Relaxed surfaces of Hf4SiN3 (P63/mmc)

Miller indices refer to the conventional cell with roughly a = 3.2 Å, c = 23.8 Å. A slab's termination, or an adsorbate's site, needn't be the most stable one. Unless it was free, the lattice is the bulk crystal's, which may come from another functional.

A (10-10) slab (64 Hf, 48 N and 16 Si atoms), relaxed in RPBE with the first 64 atoms held:
128
Lattice="6.4729 0 0 0 23.991 0 0 0 30.8829" pbc="T T F"
Si 0 17.993 6.511
Si 3.236 17.993 6.511
Hf 1.618 15.893 7.316
Hf 4.855 15.893 7.316
Hf 1.618 20.094 7.316
Hf 4.855 20.094 7.316
N 0 14.511 8.042
N 3.236 14.511 8.042
N 0 21.475 8.042
N 3.236 21.475 8.042
Si 1.618 17.993 8.999
Si 4.855 17.993 8.999
Hf 1.618 13.391 9.142
Hf 4.855 13.391 9.142
Hf 1.618 22.595 9.142
Hf 4.855 22.595 9.142
N 0 0 9.987
N 3.236 0 9.987
N 0 11.995 9.987
N 3.236 11.995 9.987
Hf 0 15.931 9.987
Hf 3.236 15.931 9.987
Hf 0 20.055 9.987
Hf 3.236 20.055 9.987
Hf 1.618 1.353 10.921
Hf 4.855 1.353 10.921
Hf 1.618 10.643 10.921
Hf 4.855 10.643 10.921
N 1.618 14.617 10.921
N 4.855 14.617 10.921
N 1.618 21.369 10.921
N 4.855 21.369 10.921
N 0 2.622 11.856
N 3.236 2.622 11.856
N 0 9.374 11.856
N 3.236 9.374 11.856
Hf 0 13.348 11.856
Hf 3.236 13.348 11.856
Si 0 17.993 11.856
Si 3.236 17.993 11.856
Hf 0 22.638 11.856
Hf 3.236 22.638 11.856
N 1.618 0 12.79
N 4.855 0 12.79
Hf 1.618 3.936 12.79
Hf 4.855 3.936 12.79
Hf 1.618 8.06 12.79
Hf 4.855 8.06 12.79
N 1.618 11.995 12.79
N 4.855 11.995 12.79
Hf 1.618 15.931 12.79
Hf 4.855 15.931 12.79
Hf 1.618 20.055 12.79
Hf 4.855 20.055 12.79
Hf 0 1.353 13.724
Hf 3.236 1.353 13.724
Si 0 5.998 13.724
Si 3.236 5.998 13.724
Hf 0 10.643 13.724
Hf 3.236 10.643 13.724
N 0 14.617 13.724
N 3.236 14.617 13.724
N 0 21.369 13.724
N 3.236 21.369 13.724
N 1.612 2.712 14.577
N 4.861 2.713 14.577
N 1.612 9.283 14.577
N 4.861 9.283 14.577
Hf 1.619 13.317 14.623
Hf 4.854 13.317 14.623
Hf 1.619 22.67 14.623
Hf 4.854 22.67 14.623
Si 1.619 17.993 14.938
Si 4.854 17.993 14.938
N 0 0.004 15.611
N 3.236 0.003 15.62
Hf 0 3.984 15.631
Hf 3.237 3.959 15.623
Hf 0 8.012 15.631
Hf 3.237 8.037 15.623
N 0 11.991 15.611
N 3.236 11.993 15.62
Hf 0 15.834 15.606
Hf 3.236 15.833 15.608
Hf 0 20.152 15.606
Hf 3.236 20.154 15.608
Hf 1.619 1.412 16.449
Hf 4.853 1.412 16.449
Hf 1.62 10.583 16.449
Hf 4.853 10.584 16.449
Si 1.652 5.998 16.558
Si 4.822 5.998 16.56
N 1.619 14.593 16.596
N 4.853 14.593 16.596
N 1.619 21.393 16.596
N 4.853 21.393 16.596
Hf 0 13.223 17.345
Hf 0 22.764 17.345
Hf 3.236 13.216 17.358
Hf 3.236 22.771 17.358
N -0.001 2.615 17.459
N 3.237 2.63 17.473
N 0 9.381 17.459
N 3.237 9.366 17.473
Hf 1.603 3.951 18.387
Hf 4.872 3.952 18.389
Hf 1.602 8.045 18.387
Hf 4.871 8.043 18.388
N 1.617 12.01 18.388
N 4.856 12.01 18.387
N 1.617 23.977 18.387
N 4.855 23.977 18.388
Hf 3.236 1.421 19.237
Hf 6.472 1.372 19.196
Hf 0 10.624 19.196
Hf 3.236 10.575 19.237
Si 3.236 5.998 19.254
Si 0.008 5.998 19.534
N 1.64 2.512 20.32
N 4.83 2.512 20.32
N 1.64 9.483 20.319
N 4.831 9.483 20.319
Hf 3.233 4.016 21.017
Hf 3.235 7.979 21.017
Hf 6.471 3.738 21.081
Hf 6.472 8.257 21.08
Si 1.334 5.997 21.862
Si 5.13 5.997 21.853

A (10-10) slab (32 Hf, 24 N and 8 Si atoms), relaxed in r2SCAN with the first 40 atoms held:
64
Lattice="3.202 0 0 0 23.7538 0 0 0 30.7136" pbc="T T F"
Hf 1.601 1.341 12.122
Hf 1.601 10.536 12.122
N 1.601 14.464 12.122
N 1.601 21.167 12.122
N 0 2.587 13.046
N 0 9.29 13.046
Hf 0 13.218 13.046
Si 0 17.815 13.046
Hf 0 22.412 13.046
N 1.601 0 13.97
Hf 1.601 3.899 13.97
Hf 1.601 7.978 13.97
N 1.601 11.877 13.97
Hf 1.601 15.775 13.97
Hf 1.601 19.855 13.97
Hf 0 1.341 14.895
Si 0 5.938 14.895
Hf 0 10.536 14.895
N 0 14.464 14.895
N 0 21.167 14.895
N 1.601 2.587 15.819
N 1.601 9.29 15.819
Hf 1.601 13.218 15.819
Si 1.601 17.815 15.819
Hf 1.601 22.412 15.819
N 0 0 16.743
Hf 0 3.899 16.743
Hf 0 7.978 16.743
N 0 11.877 16.743
Hf 0 15.775 16.743
Hf 0 19.855 16.743
Hf 1.601 1.341 17.668
Si 1.601 5.938 17.668
Hf 1.601 10.536 17.668
N 1.601 14.464 17.668
N 1.601 21.167 17.668
N 0 2.587 18.592
N 0 9.29 18.592
Hf 0 13.218 18.592
Hf 0 22.412 18.592
Si 0 17.815 7.79
Hf 1.601 15.742 8.586
Hf 1.601 19.889 8.586
N 0 14.367 9.305
N 0 21.264 9.305
Si 1.601 17.815 10.256
Hf 1.601 13.232 10.365
Hf 1.601 22.398 10.365
N 0 0.075 11.16
N 0 11.802 11.16
Hf 0 15.77 11.23
Hf 0 19.861 11.23
Hf 1.601 3.893 19.483
Hf 1.601 7.984 19.483
N 1.601 11.952 19.554
N 1.601 23.679 19.554
Hf 0 1.355 20.349
Hf 0 10.522 20.349
Si 0 5.938 20.458
N 1.601 2.49 21.408
N 1.601 9.387 21.408
Hf 0 3.865 22.128
Hf 0 8.012 22.128
Si 1.601 5.938 22.923

A (10-11) slab (32 Hf, 24 N and 8 Si atoms), relaxed in r2SCAN with the first 41 atoms held:
64
Lattice="3.202 0 0 1.601 23.9151 0 0 0 30.8301" pbc="T T F"
Hf 1.601 0.582 11.78
Si 1.601 17.159 11.854
N 3.202 11.154 12.083
Hf 1.601 21.725 12.387
Hf 3.202 15.026 12.536
N 3.202 1.712 12.842
Hf 1.601 9.714 12.846
Hf 3.202 19.078 13.009
N 1.601 13.616 13.302
N 3.202 22.95 13.461
N 3.202 8.37 13.62
Hf 1.601 2.908 13.913
Hf 3.202 12.272 14.075
N 1.601 20.274 14.079
Hf 1.601 6.96 14.386
Hf 3.202 0.26 14.534
Si 3.202 16.838 14.608
N 1.601 10.832 14.838
Si 3.202 4.827 15.067
Hf 3.202 21.404 15.141
Hf 1.601 14.704 15.29
N 1.601 1.39 15.597
Hf 3.202 9.393 15.6
Hf 1.601 18.757 15.763
N 3.202 13.294 16.056
N 1.601 22.629 16.215
N 1.601 8.048 16.374
Hf 3.202 2.586 16.667
Hf 1.601 11.95 16.829
N 3.202 19.952 16.833
Hf 3.202 6.638 17.14
Hf 3.202 23.854 17.289
Si 1.601 16.516 17.363
N 3.202 10.511 17.592
Si 1.601 4.505 17.822
Hf 1.601 21.082 17.896
Hf 3.202 14.383 18.044
N 3.202 1.069 18.351
Hf 1.601 9.071 18.355
N 1.601 12.973 18.81
N 3.202 22.307 18.969
Hf 3.203 19.835 7.658
N 1.602 20.971 8.588
Si 3.202 17.455 8.702
Hf 3.202 22.019 9.742
Hf 1.601 15.395 9.924
Hf 1.601 19.311 10.281
N 3.202 13.92 10.465
N 1.601 23.361 10.697
N 3.202 20.578 11.321
Hf 1.601 12.659 11.387
N 3.202 7.751 19.154
Hf 1.601 2.28 19.386
Hf 3.202 11.558 19.464
Hf 1.602 6.331 19.866
Hf 1.601 23.593 19.964
N 1.601 10.24 20.365
Si 3.203 4.196 20.588
Hf 3.203 8.749 21.03
N 1.601 0.672 21.144
N 1.602 7.504 21.943
Hf 3.202 1.956 22.018
Hf 3.203 6.052 22.501
Si 1.602 3.911 23.06

A (20-23) slab (64 Hf, 48 N and 16 Si atoms), relaxed in r2SCAN with the first 72 atoms held:
128
Lattice="3.202 0 0 1.601 48.2304 0 0 0 29.8986" pbc="T T F"
N 3.202 1.273 11.805
Hf 3.202 24.081 12.046
Hf 1.601 9.262 12.266
Hf 3.202 14.582 12.259
Hf 1.601 30.778 12.28
Hf 3.202 36.099 12.273
N 3.202 46.796 12.27
Hf 1.601 21.279 12.493
N 1.601 44.088 12.734
Si 3.202 28.609 12.839
Hf 1.601 2.405 12.942
N 1.601 13.131 12.943
N 3.202 7.875 12.961
Hf 3.202 18.601 12.963
N 1.601 34.618 12.952
Si 3.202 40.627 13.066
N 1.601 25.149 13.171
Hf 1.601 47.957 13.411
Hf 1.601 6.424 13.646
Hf 3.202 11.745 13.639
N 3.202 22.441 13.635
Hf 3.202 33.138 13.632
Hf 1.601 38.459 13.625
Hf 3.202 45.155 13.859
N 1.601 19.734 14.1
Si 3.202 4.255 14.204
N 1.601 10.264 14.318
Hf 3.202 26.281 14.308
N 1.601 31.751 14.327
N 3.202 37.007 14.309
Hf 1.601 42.477 14.329
Si 3.202 16.273 14.432
N 1.601 0.794 14.537
Hf 1.601 23.603 14.777
Hf 3.202 8.783 14.997
Hf 1.601 14.104 14.991
Hf 3.202 30.3 15.011
Hf 1.601 35.621 15.005
N 1.601 46.317 15.001
Hf 3.202 20.801 15.225
N 3.202 43.61 15.465
Si 1.601 28.131 15.57
Hf 3.202 1.927 15.673
N 1.601 7.397 15.693
N 3.202 12.653 15.675
Hf 1.601 18.123 15.694
N 3.202 34.14 15.684
Si 1.601 40.149 15.798
N 3.202 24.67 15.902
Hf 3.202 47.479 16.143
Hf 3.202 5.946 16.377
Hf 1.601 11.266 16.37
N 1.601 21.963 16.367
Hf 1.601 32.659 16.363
Hf 3.202 37.98 16.356
Hf 1.601 44.677 16.591
N 3.202 19.255 16.831
Si 1.601 3.777 16.936
N 3.202 9.786 17.05
Hf 1.601 25.803 17.039
N 1.601 36.529 17.041
N 3.202 31.273 17.059
Hf 3.202 41.999 17.06
Si 1.601 15.795 17.163
N 3.202 0.316 17.268
Hf 3.202 23.125 17.509
Hf 1.601 8.305 17.729
Hf 3.202 13.626 17.722
Hf 1.601 29.822 17.743
Hf 3.202 35.142 17.736
N 3.202 45.839 17.732
Hf 1.601 20.323 17.956
Hf 3.202 19.55 7.619
Si 3.202 41.489 7.811
Hf 1.601 39.349 8.33
Si 3.202 17.177 8.623
N 1.601 20.626 8.62
N 3.202 37.86 8.788
Hf 1.601 43.337 9.006
Hf 1.601 24.53 9.506
Hf 1.601 36.564 9.622
Hf 1.601 15.068 9.687
Hf 3.202 21.724 9.716
N 3.202 44.554 9.939
N 3.202 13.565 10.138
N 3.202 35.041 10.204
Hf 1.601 18.968 10.267
N 3.202 25.722 10.41
Si 1.601 41.072 10.376
Hf 1.601 0.156 10.839
N 1.601 22.893 10.938
Hf 3.202 38.9 10.932
Hf 1.601 12.254 10.98
Hf 1.601 33.659 11.022
Hf 1.601 45.598 11.055
N 3.202 20.202 11.338
N 3.202 10.68 11.535
N 3.202 32.188 11.523
Hf 1.601 26.72 11.611
N 1.601 37.453 11.555
Si 1.601 16.746 11.703
Hf 3.202 42.94 11.651
N 1.601 43.036 18.17
Hf 1.601 1.477 18.337
Si 3.202 27.659 18.343
N 3.202 6.957 18.445
N 1.601 12.207 18.488
N 1.601 33.734 18.466
N 1.601 24.209 18.642
N 3.202 21.353 18.712
Hf 3.202 10.746 18.982
Hf 3.202 32.183 19.005
Hf 1.601 5.516 19.064
Hf 1.601 47.008 19.055
Hf 3.202 44.32 19.264
Si 3.202 3.357 19.616
Hf 3.202 25.355 19.634
N 1.601 9.366 19.8
N 1.601 30.894 19.864
N 1.601 45.238 20.13
N 3.202 48.141 20.065
Hf 3.202 29.417 20.342
Hf 3.202 7.851 20.379
Si 1.601 27.239 20.802
Hf 3.202 1.122 20.996
N 1.601 6.557 21.211
Hf 3.202 5.072 21.672
Si 1.601 2.946 22.207

A (10-12) slab (32 Hf, 24 N and 8 Si atoms), relaxed in r2SCAN with the first 38 atoms held:
64
Lattice="3.202 0 0 0 24.3926 0 0 0 30.2746" pbc="T T F"
Hf 0 14.101 11.973
N 0 7.365 12.299
Hf 0 23.597 12.292
N 1.601 12.614 12.575
Hf 1.601 20.775 12.582
Hf 1.601 5.878 12.901
Hf 0 18.074 12.901
Hf 0 11.191 13.192
Si 0 3.681 13.337
N 1.601 0.207 13.475
N 1.601 9.674 13.787
N 0 21.871 13.787
N 1.601 19.141 14.099
Si 0 15.667 14.237
Hf 0 8.158 14.382
Hf 0 1.275 14.674
Hf 1.601 13.471 14.674
N 1.601 6.735 14.999
Hf 1.601 22.967 14.992
N 0 11.983 15.275
Hf 0 20.144 15.282
Hf 0 5.247 15.601
Hf 1.601 17.444 15.601
Hf 1.601 10.56 15.892
Si 1.601 3.051 16.037
N 0 23.97 16.176
N 0 9.044 16.487
N 1.601 21.24 16.487
N 0 18.511 16.799
Si 1.601 15.037 16.938
Hf 1.601 7.528 17.083
Hf 1.601 0.644 17.374
Hf 0 12.84 17.374
N 0 6.105 17.7
Hf 0 22.336 17.693
N 1.601 11.353 17.976
Hf 1.601 19.514 17.983
Hf 1.601 4.617 18.301
Hf 0 19.42 7.669
Si 0 16.938 8.436
N 1.601 20.448 8.722
Hf 1.601 14.759 9.42
N 0 13.231 9.792
Hf 0 21.356 9.982
Hf 1.601 18.609 10.219
Hf 1.601 11.874 10.564
N 0 10.277 11.057
N 1.601 22.584 11.086
N 0 19.756 11.395
Si 1.601 16.293 11.538
Hf 1.601 8.864 11.805
Hf 0 9.854 18.469
Si 0 2.426 18.737
N 1.601 23.355 18.88
N 1.601 8.441 19.217
N 0 20.527 19.189
Hf 0 6.845 19.71
Hf 0 0.11 20.056
Hf 1.601 21.755 20.293
N 1.601 5.487 20.483
Hf 0 3.959 20.855
N 0 22.663 21.552
Si 1.601 1.78 21.839
Hf 1.601 23.691 22.606
